Relaxed surfaces of BaHfSbP (P4/nmm)

Miller indices refer to the conventional cell with roughly a = 4.9 Å, c = 10.2 Å. A slab's termination, or an adsorbate's site, needn't be the most stable one. Unless it was free, the lattice is the bulk crystal's, which may come from another functional.

A (001) slab (4 Ba, 4 Hf, 4 P and 4 Sb atoms), relaxed in r2SCAN+rVV10:
16
Lattice="4.9779 0 0 0 4.9779 0 0 0 32.5083" pbc="T T F"
Sb 3.733 3.733 7.859
Ba 1.244 1.244 8.215
Hf 3.733 3.733 10.571
P 3.733 1.244 11.271
P 1.244 3.733 11.271
Hf 1.244 1.244 11.98
Ba 3.733 3.733 14.375
Sb 1.244 1.244 14.677
Sb 3.733 3.733 17.831
Ba 1.244 1.244 18.133
Hf 3.733 3.733 20.529
P 3.733 1.244 21.238
P 1.244 3.733 21.238
Hf 1.244 1.244 21.937
Ba 3.733 3.733 24.293
Sb 1.244 1.244 24.65
